Relaxed structures: P21/c Mg3P2O8(011) on P42/nmc ZrO2(100)

1 cell of Mg3P2O8(011) on 3 of ZrO2(100), with [100] along [001]; the film is strained by +3.6% and −3.5% in the plane and −0.5% along its normal. The learned potential PET-MAD placed the film on the substrate, for up to three pairs of terminations. DFT then relaxed up to 6 Å on each side of the interface, with the rest of the substrate held and the rest of the film rigid, and the same atoms of each slab alone.

The interface (24 Mg, 130 O, 16 P and 33 Zr atoms), relaxed in r2SCAN+rVV10:
203
Lattice="0 5.2012 0 -10.7875 0 0 0 0 56" pbc="T T F"
O -8.991 0.977 6.804
O -5.395 0.977 6.804
O -1.799 0.977 6.804
O -8.99 3.428 6.859
O -5.395 3.428 6.859
O -1.799 3.428 6.859
Zr -7.192 2.107 7.143
Zr -3.596 2.107 7.143
Zr 0 2.107 7.143
Zr -8.989 4.759 8.409
Zr -5.393 4.759 8.409
Zr -1.797 4.759 8.409
O -10.786 0.749 8.663
O -7.19 0.749 8.663
O -3.594 0.749 8.663
O -7.193 3.389 8.696
O -3.597 3.389 8.696
O -0.001 3.389 8.696
O -8.992 4.185 10.473
O -5.396 4.185 10.473
O -1.8 4.185 10.473
O -8.989 1.598 10.627
O -5.393 1.598 10.627
O -1.797 1.598 10.627
Zr -10.785 2.546 10.63
Zr -7.189 2.546 10.63
Zr -3.593 2.546 10.63
Zr -8.99 0 12.314
Zr -5.394 0 12.314
Zr -1.798 0 12.314
O -7.192 1.041 12.314
O -3.596 1.041 12.314
O 0 1.041 12.314
O -7.192 3.642 12.314
O -3.596 3.642 12.314
O 0 3.642 12.314
O -8.99 1.559 14.112
O -5.394 1.559 14.112
O -1.798 1.559 14.112
Zr -7.192 2.601 14.112
Zr -3.596 2.601 14.112
Zr 0 2.601 14.112
O -8.99 4.16 14.112
O -5.394 4.16 14.112
O -1.798 4.16 14.112
Zr -8.99 0 15.91
Zr -5.394 0 15.91
Zr -1.798 0 15.91
O -7.192 1.041 15.91
O -3.596 1.041 15.91
O 0 1.041 15.91
O -7.192 3.642 15.91
O -3.596 3.642 15.91
O 0 3.642 15.91
O -8.99 1.559 17.708
O -5.394 1.559 17.708
O -1.798 1.559 17.708
Zr -7.192 2.601 17.708
Zr -3.596 2.601 17.708
Zr 0 2.601 17.708
O -8.99 4.16 17.708
O -5.394 4.16 17.708
O -1.798 4.16 17.708
Zr -8.99 0 19.506
Zr -5.394 0 19.506
Zr -1.798 0 19.506
O -7.192 1.041 19.506
O -3.596 1.041 19.506
O 0 1.041 19.506
O -7.192 3.642 19.506
O -3.596 3.642 19.506
O 0 3.642 19.506
O -8.986 1.539 21.225
O -1.782 1.598 21.232
Zr -0.008 2.547 21.209
Zr -7.181 2.606 21.279
Zr -3.595 2.576 21.259
O -8.97 4.097 21.314
O -5.429 4.185 21.308
O -1.773 4.207 21.305
O -5.438 1.551 21.385
O -3.583 3.654 23.016
O -3.51 1.012 23.06
O -0.064 3.527 23.06
O -10.713 0.951 23.25
O -7.101 3.631 23.183
Zr -9.058 4.882 23.169
O -7.525 0.988 23.329
Zr -1.801 4.996 23.319
Zr -5.361 5.147 23.272
O -5.493 1.71 24.413
Zr -3.561 2.446 24.681
Zr -7.452 2.357 24.819
Zr -0.108 2.378 24.77
O -9.056 3.762 24.831
O -1.772 3.739 24.93
O -1.83 1.239 24.951
O -4.813 4.297 25.085
O -9.232 1.455 25.696
O -4.256 1.844 26.642
Mg -4.222 4.986 26.823
O -6.84 2.002 26.863
P -5.451 2.219 27.574
Mg -8.702 1.44 27.655
O -5.366 3.7 27.885
O -2.654 4.702 27.863
O -10.216 0.422 28.725
O -5.323 1.236 28.71
O -9.62 3.091 28.681
O -7.891 4.969 28.672
P -9.258 4.507 29.221
P -2.562 4.736 29.372
Mg -5.91 4.692 29.537
Mg -0.409 2.024 29.551
O -2.161 0.961 29.839
O -1.567 3.651 29.879
O -3.885 4.306 30.083
O -6.62 3 30.521
Mg -3.16 2.493 30.691
O -9.27 4.464 30.774
O -6.648 0.499 31.164
P -6.217 1.917 31.547
O -0.016 1.867 31.495
O -4.695 1.889 31.75
Mg -7.604 4.141 31.923
Mg -10.24 0.115 32.33
O -2.309 2.371 32.526
P -0.79 2.364 32.746
O -6.92 2.399 32.832
O -0.388 3.779 33.154
O -8.563 5.053 33.373
Mg -3.817 1.712 33.542
O -0.407 1.297 33.791
O -2.989 5.167 34.276
O -5.326 0.563 34.402
O -4.689 3.275 34.418
Mg -6.415 2.27 34.894
P -4.329 4.692 34.878
Mg -1.023 4.869 34.894
P -8.503 5.049 34.907
O -8.142 1.263 35.373
O -7.506 3.975 35.38
O -9.843 4.574 35.508
O -1.643 3.239 35.993
Mg -9.014 2.831 36.242
O -4.265 4.694 36.412
O -1.653 0.758 36.635
O -5.907 2.143 36.955
P -1.252 2.176 37.04
O -10.521 2.172 37.257
Mg -2.592 4.425 37.457
Mg -5.273 0.403 37.822
O -8.13 2.659 38.019
P -6.611 2.652 38.239
O -1.954 2.688 38.325
O -6.208 4.067 38.646
O -3.597 0.14 38.865
Mg -9.638 2 39.035
O -6.228 1.585 39.283
O -8.809 0.254 39.768
O -0.36 0.851 39.894
O -10.51 3.563 39.911
P -3.536 0.136 40.399
Mg -1.448 2.558 40.386
P -10.15 4.98 40.371
Mg -6.843 5.158 40.386
O -3.175 1.551 40.865
O -2.539 4.263 40.873
O -4.876 4.862 41
O -7.463 3.527 41.486
Mg -4.047 3.119 41.734
O -10.086 4.982 41.904
O -7.474 1.047 42.128
O -0.941 2.431 42.447
P -7.073 2.464 42.532
O -5.554 2.461 42.749
Mg -8.413 4.713 42.949
Mg -0.288 0.703 43.338
O -3.165 2.924 43.526
P -1.643 2.95 43.733
O -7.833 2.965 43.787
O -1.266 4.381 44.114
O -9.38 0.398 44.406
Mg -4.681 2.307 44.59
O -1.212 1.91 44.796
O -3.934 0.546 45.308
O -6.258 1.161 45.43
O -5.654 3.867 45.417
Mg -7.375 2.804 45.719
P -9.379 0.333 45.947
Mg -1.95 0.256 45.897
P -5.275 0.074 45.954
O -8.484 4.364 46.422
O -8.966 1.722 46.475
O -10.763 5.124 46.469
O -2.523 3.755 46.868
Mg -10.144 3.25 47.043
O -5.235 0.031 47.467
O -2.539 1.302 47.651
P -2.155 2.76 48.035
O -0.651 2.778 48.286
Mg -3.538 4.943 48.296
O -2.988 3.294 49.204

The strained slab of P21/c Mg3P2O8(011) alone (24 Mg, 64 O and 16 P atoms), relaxed in r2SCAN+rVV10:
104
Lattice="0 5.2012 0 -10.7875 0 0 0 0 38.4" pbc="T T F"
O -4.889 1.559 7.634
Mg -4.333 5.106 8.527
O -7.215 2.072 8.561
P -5.711 2.091 8.809
O -5.328 3.549 9.193
O -2.642 4.811 9.377
Mg -8.517 1.601 9.799
O -5.336 1.1 9.975
O -10.177 0.481 10.412
O -9.694 3.126 10.363
O -7.896 4.924 10.37
P -9.281 4.516 10.892
Mg -5.921 4.593 10.941
P -2.6 4.769 10.889
Mg -0.495 2.042 11.12
O -2.216 0.974 11.425
O -1.62 3.678 11.407
O -3.942 4.303 11.539
O -6.675 2.933 12.04
Mg -3.196 2.532 12.244
O -9.283 4.453 12.432
O -6.611 0.465 12.724
P -6.234 1.896 13.106
O -0.04 1.88 13.051
O -4.712 1.927 13.31
Mg -7.585 4.145 13.504
Mg -10.252 0.128 13.892
O -2.321 2.384 14.089
P -0.803 2.377 14.309
O -6.933 2.413 14.395
O -0.4 3.792 14.716
O -8.576 5.066 14.936
Mg -3.829 1.725 15.105
O -0.419 1.31 15.354
O -3.001 5.18 15.838
O -5.339 0.577 15.964
O -4.701 3.288 15.981
P -4.341 4.705 16.441
Mg -6.427 2.283 16.457
Mg -1.035 4.883 16.456
P -8.515 5.062 16.469
O -8.154 1.276 16.935
O -7.518 3.988 16.943
O -9.855 4.587 17.07
O -1.655 3.252 17.556
Mg -9.026 2.844 17.805
O -4.278 4.707 17.974
O -1.665 0.772 18.198
O -5.92 2.156 18.517
P -1.265 2.189 18.602
O -10.533 2.186 18.82
Mg -2.604 4.438 19.019
Mg -5.285 0.416 19.385
O -8.142 2.672 19.581
P -6.624 2.665 19.801
O -1.966 2.701 19.887
O -6.221 4.081 20.209
O -3.609 0.153 20.428
Mg -9.65 2.013 20.598
O -6.24 1.598 20.846
O -8.822 0.267 21.331
O -0.372 0.865 21.457
O -10.522 3.576 21.473
Mg -1.461 2.571 21.949
P -10.162 4.993 21.933
Mg -6.856 5.171 21.949
P -3.548 0.149 21.962
O -3.187 1.564 22.427
O -2.551 4.276 22.436
O -4.888 4.875 22.563
O -7.476 3.54 23.048
Mg -4.059 3.132 23.297
O -10.098 4.995 23.467
O -7.486 1.06 23.69
O -0.953 2.444 24.01
P -7.086 2.477 24.095
O -5.567 2.474 24.312
Mg -8.425 4.726 24.512
Mg -0.301 0.716 24.901
O -3.177 2.937 25.089
O -7.846 2.978 25.35
P -1.656 2.963 25.295
O -1.279 4.394 25.676
O -9.392 0.411 25.968
Mg -4.693 2.321 26.153
O -1.224 1.924 26.359
O -3.946 0.559 26.87
O -6.271 1.175 26.992
O -5.666 3.88 26.98
Mg -7.387 2.817 27.281
P -5.288 0.087 27.517
P -9.391 0.346 27.51
Mg -1.963 0.27 27.459
O -8.978 1.735 28.038
O -8.496 4.377 27.984
O -10.776 5.137 28.031
O -2.536 3.768 28.431
Mg -10.156 3.263 28.605
O -5.248 0.044 29.03
O -2.551 1.315 29.213
P -2.167 2.773 29.597
O -0.664 2.791 29.849
Mg -3.55 4.956 29.858
O -3 3.307 30.767
